Relaxed structures from a DFT study of SiBr4 adsorbed on Si-terminated tetragonal WSi2(112)

They can include metastable forms and reference structures, such as a clean host or a free molecule. Learned potentials proposed many of the starting structures, and made any amorphous part.

A slab (Br4Si61W24), relaxed in rev-vdW-DF2 with the first 48 atoms held:
89
Lattice="12.8777 0 0 -3.2607 9.6582 0 0 0 27.5" pbc="T T F"
Si 3.079 3.092 6
Si 9.518 3.092 6
Si -0.154 6.311 6
Si 6.285 6.311 6
Si 3.051 9.531 6
Si 9.49 9.531 6
Si 5.51 2.3 6.67
Si 11.949 2.3 6.67
Si 2.276 5.519 6.67
Si 8.715 5.519 6.67
Si -0.957 8.739 6.67
Si 5.482 8.739 6.67
W 1.479 1.485 7.322
W 7.918 1.485 7.322
W 4.685 4.705 7.322
W 11.124 4.705 7.322
W 1.451 7.924 7.322
W 7.89 7.924 7.322
Si 3.887 0.671 7.973
Si 10.326 0.671 7.973
Si 0.654 3.89 7.973
Si 7.093 3.89 7.973
Si 3.86 7.109 7.973
Si 10.299 7.109 7.973
Si 3.085 3.098 8.643
Si 9.524 3.098 8.643
Si -0.148 6.317 8.643
Si 6.29 6.317 8.643
Si 3.057 9.537 8.643
Si 9.496 9.537 8.643
W 5.493 2.283 9.294
W 11.932 2.283 9.294
W 2.26 5.503 9.294
W 8.699 5.503 9.294
W -0.973 8.722 9.294
W 5.465 8.722 9.294
Si 1.462 1.468 9.946
Si 7.901 1.468 9.946
Si 4.668 4.688 9.946
Si 11.107 4.688 9.946
Si 1.435 7.907 9.946
Si 7.874 7.907 9.946
Si 3.893 0.676 10.616
Si 10.332 0.676 10.616
Si 0.66 3.896 10.616
Si 7.099 3.896 10.616
Si 3.866 7.115 10.616
Si 10.304 7.115 10.616
W 3.077 3.088 11.273
W 9.515 3.09 11.271
W -0.158 6.309 11.271
W 6.284 6.307 11.276
W 3.048 9.53 11.272
W 9.488 9.527 11.271
Si 5.505 2.297 11.887
Si 11.943 2.3 11.881
Si 2.267 5.52 11.866
Si 8.711 5.516 11.883
Si -0.961 8.737 11.885
Si 5.475 8.744 11.862
Si 1.465 1.453 12.762
Si 7.901 1.457 12.765
Si 4.674 4.673 12.757
Si 11.109 4.674 12.764
Si 1.434 7.895 12.767
Si 7.883 7.892 12.753
W 3.917 0.703 13.18
W 10.357 0.704 13.178
W 0.683 3.923 13.178
W 7.123 3.922 13.181
W 3.89 7.144 13.166
W 10.328 7.143 13.18
Si 3.089 3.044 13.89
Si 9.527 3.051 13.887
Si -0.148 6.273 13.887
Si 6.289 6.262 13.896
Si 3.057 9.485 13.892
Si 9.499 9.489 13.888
Si 2.488 5.428 14.343
Si 5.694 8.639 14.341
Si -0.725 2.212 14.387
Si 5.711 2.209 14.401
Si 8.916 5.433 14.392
Si -0.765 8.659 14.401
Br 1.813 7.63 17.298
Br 4.519 5.175 17.373
Br 5.239 8.7 17.678
Si 3.775 7.101 18.181
Br 3.587 6.951 20.378

A slab (Br4Si61W24), relaxed in rev-vdW-DF2 with the first 48 atoms held:
89
Lattice="12.8777 0 0 -3.2607 9.6582 0 0 0 27.5" pbc="T T F"
Si 3.079 3.092 6
Si 9.518 3.092 6
Si -0.154 6.311 6
Si 6.285 6.311 6
Si 3.051 9.531 6
Si 9.49 9.531 6
Si 5.51 2.3 6.67
Si 11.949 2.3 6.67
Si 2.276 5.519 6.67
Si 8.715 5.519 6.67
Si -0.957 8.739 6.67
Si 5.482 8.739 6.67
W 1.479 1.485 7.322
W 7.918 1.485 7.322
W 4.685 4.705 7.322
W 11.124 4.705 7.322
W 1.451 7.924 7.322
W 7.89 7.924 7.322
Si 3.887 0.671 7.973
Si 10.326 0.671 7.973
Si 0.654 3.89 7.973
Si 7.093 3.89 7.973
Si 3.86 7.109 7.973
Si 10.299 7.109 7.973
Si 3.085 3.098 8.643
Si 9.524 3.098 8.643
Si -0.148 6.317 8.643
Si 6.29 6.317 8.643
Si 3.057 9.537 8.643
Si 9.496 9.537 8.643
W 5.493 2.283 9.294
W 11.932 2.283 9.294
W 2.26 5.503 9.294
W 8.699 5.503 9.294
W -0.973 8.722 9.294
W 5.465 8.722 9.294
Si 1.462 1.468 9.946
Si 7.901 1.468 9.946
Si 4.668 4.688 9.946
Si 11.107 4.688 9.946
Si 1.435 7.907 9.946
Si 7.874 7.907 9.946
Si 3.893 0.676 10.616
Si 10.332 0.676 10.616
Si 0.66 3.896 10.616
Si 7.099 3.896 10.616
Si 3.866 7.115 10.616
Si 10.304 7.115 10.616
W 3.078 3.088 11.275
W 9.515 3.09 11.27
W -0.157 6.31 11.273
W 6.283 6.308 11.27
W 3.049 9.53 11.27
W 9.488 9.528 11.27
Si 5.506 2.298 11.884
Si 11.942 2.298 11.882
Si 2.269 5.521 11.866
Si 8.71 5.518 11.883
Si -0.962 8.738 11.884
Si 5.479 8.739 11.88
Si 1.464 1.455 12.761
Si 7.904 1.457 12.763
Si 4.676 4.675 12.759
Si 11.108 4.674 12.763
Si 1.437 7.897 12.764
Si 7.876 7.894 12.765
W 3.918 0.703 13.181
W 10.356 0.703 13.179
W 0.682 3.922 13.17
W 7.123 3.923 13.18
W 3.892 7.146 13.166
W 10.328 7.143 13.18
Si 3.082 3.048 13.894
Si 9.528 3.053 13.886
Si -0.146 6.267 13.893
Si 6.291 6.276 13.885
Si 3.063 9.491 13.886
Si 9.499 9.492 13.886
Si 2.479 5.435 14.345
Si -0.728 2.218 14.391
Si 5.703 2.219 14.395
Si 8.909 5.439 14.393
Si -0.759 8.653 14.393
Si 5.668 8.661 14.389
Br 5.155 5.269 17.247
Br 2.925 8.129 17.536
Br 1.602 4.768 17.616
Si 3.317 6.056 18.203
Br 3.545 6.013 20.4

A slab (Br4Si61W24), relaxed in rev-vdW-DF2 with the first 48 atoms held:
89
Lattice="12.8777 0 0 -3.2607 9.6582 0 0 0 27.5" pbc="T T F"
Si 3.079 3.092 6
Si 9.518 3.092 6
Si -0.154 6.311 6
Si 6.285 6.311 6
Si 3.051 9.531 6
Si 9.49 9.531 6
Si 5.51 2.3 6.67
Si 11.949 2.3 6.67
Si 2.276 5.519 6.67
Si 8.715 5.519 6.67
Si -0.957 8.739 6.67
Si 5.482 8.739 6.67
W 1.479 1.485 7.322
W 7.918 1.485 7.322
W 4.685 4.705 7.322
W 11.124 4.705 7.322
W 1.451 7.924 7.322
W 7.89 7.924 7.322
Si 3.887 0.671 7.973
Si 10.326 0.671 7.973
Si 0.654 3.89 7.973
Si 7.093 3.89 7.973
Si 3.86 7.109 7.973
Si 10.299 7.109 7.973
Si 3.085 3.098 8.643
Si 9.524 3.098 8.643
Si -0.148 6.317 8.643
Si 6.29 6.317 8.643
Si 3.057 9.537 8.643
Si 9.496 9.537 8.643
W 5.493 2.283 9.294
W 11.932 2.283 9.294
W 2.26 5.503 9.294
W 8.699 5.503 9.294
W -0.973 8.722 9.294
W 5.465 8.722 9.294
Si 1.462 1.468 9.946
Si 7.901 1.468 9.946
Si 4.668 4.688 9.946
Si 11.107 4.688 9.946
Si 1.435 7.907 9.946
Si 7.874 7.907 9.946
Si 3.893 0.676 10.616
Si 10.332 0.676 10.616
Si 0.66 3.896 10.616
Si 7.099 3.896 10.616
Si 3.866 7.115 10.616
Si 10.304 7.115 10.616
W 3.077 3.088 11.273
W 9.516 3.09 11.271
W -0.158 6.309 11.271
W 6.284 6.307 11.276
W 3.048 9.53 11.273
W 9.488 9.527 11.272
Si 5.505 2.297 11.887
Si 11.943 2.3 11.88
Si 2.267 5.52 11.865
Si 8.711 5.516 11.883
Si -0.961 8.737 11.885
Si 5.475 8.743 11.862
Si 1.465 1.453 12.761
Si 7.902 1.457 12.765
Si 4.674 4.672 12.757
Si 11.109 4.674 12.764
Si 1.435 7.894 12.767
Si 7.883 7.892 12.753
W 3.918 0.702 13.18
W 10.357 0.704 13.178
W 0.683 3.923 13.178
W 7.123 3.922 13.181
W 3.891 7.144 13.166
W 10.328 7.143 13.18
Si 3.089 3.043 13.89
Si 9.528 3.05 13.887
Si -0.148 6.272 13.888
Si 6.29 6.261 13.895
Si 3.058 9.485 13.892
Si 9.499 9.489 13.888
Si 2.49 5.427 14.342
Si 5.695 8.638 14.34
Si -0.723 2.21 14.387
Si 5.713 2.208 14.401
Si 8.917 5.433 14.392
Si -0.763 8.657 14.4
Br 4.558 5.153 17.349
Br 1.839 7.595 17.312
Br 5.262 8.678 17.678
Si 3.809 7.068 18.178
Br 3.637 6.9 20.374

A slab (Br4Si61W24), relaxed in rev-vdW-DF2 with the first 48 atoms held:
89
Lattice="12.8777 0 0 -3.2607 9.6582 0 0 0 27.5" pbc="T T F"
Si 3.079 3.092 6
Si 9.518 3.092 6
Si -0.154 6.311 6
Si 6.285 6.311 6
Si 3.051 9.531 6
Si 9.49 9.531 6
Si 5.51 2.3 6.67
Si 11.949 2.3 6.67
Si 2.276 5.519 6.67
Si 8.715 5.519 6.67
Si -0.957 8.739 6.67
Si 5.482 8.739 6.67
W 1.479 1.485 7.322
W 7.918 1.485 7.322
W 4.685 4.705 7.322
W 11.124 4.705 7.322
W 1.451 7.924 7.322
W 7.89 7.924 7.322
Si 3.887 0.671 7.973
Si 10.326 0.671 7.973
Si 0.654 3.89 7.973
Si 7.093 3.89 7.973
Si 3.86 7.109 7.973
Si 10.299 7.109 7.973
Si 3.085 3.098 8.643
Si 9.524 3.098 8.643
Si -0.148 6.317 8.643
Si 6.29 6.317 8.643
Si 3.057 9.537 8.643
Si 9.496 9.537 8.643
W 5.493 2.283 9.294
W 11.932 2.283 9.294
W 2.26 5.503 9.294
W 8.699 5.503 9.294
W -0.973 8.722 9.294
W 5.465 8.722 9.294
Si 1.462 1.468 9.946
Si 7.901 1.468 9.946
Si 4.668 4.688 9.946
Si 11.107 4.688 9.946
Si 1.435 7.907 9.946
Si 7.874 7.907 9.946
Si 3.893 0.676 10.616
Si 10.332 0.676 10.616
Si 0.66 3.896 10.616
Si 7.099 3.896 10.616
Si 3.866 7.115 10.616
Si 10.304 7.115 10.616
W 3.076 3.091 11.27
W 9.516 3.089 11.27
W -0.155 6.308 11.275
W 6.282 6.309 11.27
W 3.05 9.527 11.27
W 9.487 9.53 11.273
Si 5.507 2.3 11.881
Si 11.943 2.299 11.884
Si 2.272 5.517 11.884
Si 8.708 5.518 11.882
Si -0.964 8.74 11.866
Si 5.477 8.738 11.883
Si 1.464 1.458 12.764
Si 7.904 1.455 12.765
Si 4.671 4.676 12.763
Si 11.108 4.674 12.761
Si 1.443 7.894 12.76
Si 7.875 7.894 12.763
W 3.919 0.707 13.166
W 10.356 0.704 13.18
W 0.685 3.923 13.181
W 7.123 3.922 13.179
W 3.89 7.143 13.18
W 10.326 7.141 13.17
Si 3.09 3.051 13.886
Si 9.527 3.053 13.886
Si -0.151 6.268 13.894
Si 6.295 6.272 13.886
Si 3.058 9.495 13.886
Si 9.499 9.486 13.893
Si -0.755 8.654 14.346
Si -0.731 2.215 14.393
Si 5.695 2.221 14.389
Si 2.47 5.438 14.394
Si 8.917 5.437 14.391
Si 5.676 8.657 14.393
Br 1.898 8.428 17.238
Br 2.941 1.636 17.547
Br -1.656 7.938 17.61
Si 0.064 9.216 18.203
Br 0.295 9.158 20.399

A slab (Br4Si61W24), relaxed in rev-vdW-DF2 with the first 48 atoms held:
89
Lattice="12.8777 0 0 -3.2607 9.6582 0 0 0 27.5" pbc="T T F"
Si 3.079 3.092 6
Si 9.518 3.092 6
Si -0.154 6.311 6
Si 6.285 6.311 6
Si 3.051 9.531 6
Si 9.49 9.531 6
Si 5.51 2.3 6.67
Si 11.949 2.3 6.67
Si 2.276 5.519 6.67
Si 8.715 5.519 6.67
Si -0.957 8.739 6.67
Si 5.482 8.739 6.67
W 1.479 1.485 7.322
W 7.918 1.485 7.322
W 4.685 4.705 7.322
W 11.124 4.705 7.322
W 1.451 7.924 7.322
W 7.89 7.924 7.322
Si 3.887 0.671 7.973
Si 10.326 0.671 7.973
Si 0.654 3.89 7.973
Si 7.093 3.89 7.973
Si 3.86 7.109 7.973
Si 10.299 7.109 7.973
Si 3.085 3.098 8.643
Si 9.524 3.098 8.643
Si -0.148 6.317 8.643
Si 6.29 6.317 8.643
Si 3.057 9.537 8.643
Si 9.496 9.537 8.643
W 5.493 2.283 9.294
W 11.932 2.283 9.294
W 2.26 5.503 9.294
W 8.699 5.503 9.294
W -0.973 8.722 9.294
W 5.465 8.722 9.294
Si 1.462 1.468 9.946
Si 7.901 1.468 9.946
Si 4.668 4.688 9.946
Si 11.107 4.688 9.946
Si 1.435 7.907 9.946
Si 7.874 7.907 9.946
Si 3.893 0.676 10.616
Si 10.332 0.676 10.616
Si 0.66 3.896 10.616
Si 7.099 3.896 10.616
Si 3.866 7.115 10.616
Si 10.304 7.115 10.616
W 3.077 3.09 11.268
W 9.516 3.089 11.27
W -0.157 6.309 11.27
W 6.282 6.309 11.272
W 3.051 9.528 11.272
W 9.488 9.529 11.27
Si 5.503 2.301 11.87
Si 11.944 2.298 11.886
Si 2.271 5.518 11.88
Si 8.712 5.519 11.881
Si -0.963 8.738 11.883
Si 5.479 8.736 11.883
Si 1.464 1.458 12.767
Si 7.908 1.455 12.757
Si 4.671 4.677 12.766
Si 11.109 4.675 12.766
Si 1.435 7.894 12.761
Si 7.876 7.894 12.766
W 3.917 0.703 13.171
W 10.356 0.703 13.179
W 0.683 3.924 13.173
W 7.125 3.923 13.174
W 3.89 7.142 13.178
W 10.328 7.143 13.179
Si 3.088 3.053 13.883
Si 9.527 3.054 13.886
Si -0.147 6.275 13.887
Si 6.292 6.271 13.89
Si 3.056 9.486 13.888
Si 9.499 9.496 13.887
Si -0.744 2.229 14.402
Si 5.713 2.211 14.358
Si 2.459 5.442 14.382
Si 8.901 5.443 14.389
Si -0.765 8.666 14.393
Si 5.672 8.66 14.393
Br 1.949 2.364 17.26
Br 4.745 4.655 17.346
Br 5.311 1.106 17.734
Si 3.92 2.777 18.185
Br 3.699 2.973 20.373
